Relaxed surfaces of Na2Pt2In (P-3m1)

Miller indices refer to the conventional cell with roughly a = 4.6 Å, c = 5.7 Å. A slab's termination, or an adsorbate's site, needn't be the most stable one. Unless it was free, the lattice is the bulk crystal's, which may come from another functional.

A (0001) slab with O added as an adsorbate (6 In, 12 Na, 1 O and 12 Pt atoms), relaxed in RPBE with the first 18 atoms held:
31
Lattice="0 8.1445 0 -7.0534 4.0723 0 0 0 25.4584" pbc="T T F"
Na -2.351 1.357 6.174
Na -4.702 5.43 6.174
Na 0 5.43 6.174
Pt -4.702 2.715 7.909
Pt 0 2.715 7.909
Pt -2.351 6.787 7.909
In 0 0 8.449
In -2.351 4.072 8.449
In -4.702 8.145 8.449
Pt -2.351 1.357 8.999
Pt -4.702 5.43 8.999
Pt 0 5.43 8.999
Na -4.702 2.715 10.738
Na 0 2.715 10.738
Na -2.351 6.787 10.738
Na -2.351 1.357 12.221
Na -4.702 5.43 12.221
Na 0 5.43 12.221
Pt -7.03 6.793 13.902
Pt -2.345 6.764 13.902
Pt -4.7 2.713 14.058
In -2.316 4.069 14.444
In -4.682 8.116 14.444
In -0.083 0.048 14.671
Pt -4.688 5.414 14.97
Pt -7.033 9.498 14.97
Pt -2.563 1.48 15.29
O -1.134 0.655 16.579
Na -7.034 6.697 16.796
Na -2.263 6.815 16.796
Na -4.891 2.824 16.862

A (0001) slab with O added as an adsorbate (6 In, 12 Na, 1 O and 12 Pt atoms), relaxed in RPBE with the first 18 atoms held:
31
Lattice="0 8.1445 0 -7.0534 4.0723 0 0 0 25.4584" pbc="T T F"
Na -2.351 1.357 6.174
Na -4.702 5.43 6.174
Na 0 5.43 6.174
Pt -4.702 2.715 7.909
Pt 0 2.715 7.909
Pt -2.351 6.787 7.909
In 0 0 8.449
In -2.351 4.072 8.449
In -4.702 8.145 8.449
Pt -2.351 1.357 8.999
Pt -4.702 5.43 8.999
Pt 0 5.43 8.999
Na -4.702 2.715 10.738
Na 0 2.715 10.738
Na -2.351 6.787 10.738
Na -2.351 1.357 12.221
Na -4.702 5.43 12.221
Na 0 5.43 12.221
Pt -4.734 2.733 14.12
Pt 0 2.678 14.12
Pt -2.319 6.806 14.12
In -2.351 4.072 14.647
In -4.702 8.145 14.647
In 0 0 14.93
Pt -2.414 1.394 14.941
Pt 0 5.357 14.941
Pt -4.639 5.466 14.941
O 0 0 17.127
Na 0 2.249 17.055
Na -5.106 2.948 17.055
Na -1.948 7.02 17.055

A (0001) slab with O added as an adsorbate (6 In, 12 Na, 1 O and 12 Pt atoms), relaxed in RPBE with the first 18 atoms held:
31
Lattice="0 8.1445 0 -7.0534 4.0723 0 0 0 25.4584" pbc="T T F"
Na -2.351 1.357 6.174
Na -4.702 5.43 6.174
Na 0 5.43 6.174
Pt -4.702 2.715 7.909
Pt 0 2.715 7.909
Pt -2.351 6.787 7.909
In 0 0 8.449
In -2.351 4.072 8.449
In -4.702 8.145 8.449
Pt -2.351 1.357 8.999
Pt -4.702 5.43 8.999
Pt 0 5.43 8.999
Na -4.702 2.715 10.738
Na 0 2.715 10.738
Na -2.351 6.787 10.738
Na -2.351 1.357 12.221
Na -4.702 5.43 12.221
Na 0 5.43 12.221
Pt -4.702 2.724 14.008
Pt -7.045 6.783 14.008
Pt -2.359 6.783 14.008
In -2.343 4.067 14.429
In -0.009 8.14 14.429
In -4.702 8.154 14.429
Pt -2.351 1.357 15.004
Pt 0 5.43 15.004
Pt -4.702 5.43 15.164
Na -4.702 3.094 16.973
Na -6.725 6.598 16.973
Na -2.679 6.598 16.973
O -4.702 5.43 17.235

A (0001) slab with CO added as an adsorbate (1 C, 6 In, 12 Na, 1 O and 12 Pt atoms), relaxed in RPBE with the first 18 atoms held:
32
Lattice="0 8.1445 0 -7.0534 4.0723 0 0 0 25.4584" pbc="T T F"
Na -2.351 1.357 6.174
Na -4.702 5.43 6.174
Na 0 5.43 6.174
Pt -4.702 2.715 7.909
Pt 0 2.715 7.909
Pt -2.351 6.787 7.909
In 0 0 8.449
In -2.351 4.072 8.449
In -4.702 8.145 8.449
Pt -2.351 1.357 8.999
Pt -4.702 5.43 8.999
Pt 0 5.43 8.999
Na -4.702 2.715 10.738
Na 0 2.715 10.738
Na -2.351 6.787 10.738
Na -2.351 1.357 12.221
Na -4.702 5.43 12.221
Na 0 5.43 12.221
Pt -4.703 2.744 13.967
Pt -7.028 6.772 13.967
Pt -2.391 6.764 14.003
In -2.364 4.066 14.431
In -4.714 8.137 14.431
In -7.031 4.085 14.452
Pt -0.009 5.435 15.019
Pt -2.351 9.492 15.019
Pt -4.678 5.444 15.563
Na -0.23 2.852 16.809
Na -2.115 6.924 16.835
Na -4.698 10.592 16.809
C -4.725 5.417 17.405
O -4.755 5.399 18.597

A (0001) slab (6 In, 12 Na and 12 Pt atoms), relaxed in RPBE with the first 18 atoms held:
30
Lattice="0 8.1445 0 -7.0534 4.0723 0 0 0 25.4584" pbc="T T F"
Na -2.351 1.357 6.174
Na -4.702 5.43 6.174
Na 0 5.43 6.174
Pt -4.702 2.715 7.909
Pt 0 2.715 7.909
Pt -2.351 6.787 7.909
In 0 0 8.449
In -2.351 4.072 8.449
In -4.702 8.145 8.449
Pt -2.351 1.357 8.999
Pt -4.702 5.43 8.999
Pt 0 5.43 8.999
Na -4.702 2.715 10.738
Na 0 2.715 10.738
Na -2.351 6.787 10.738
Na -2.351 1.357 12.221
Na -4.702 5.43 12.221
Na 0 5.43 12.221
Pt -4.701 2.715 13.983
Pt 0 2.713 13.983
Pt -2.352 6.787 13.983
In -2.351 4.072 14.513
In -4.703 8.145 14.513
In 0 8.143 14.514
Pt -2.351 1.357 15.042
Pt -4.702 5.429 15.042
Pt 0 5.429 15.047
Na 0 2.726 16.801
Na -2.342 6.781 16.801
Na -4.712 10.854 16.801
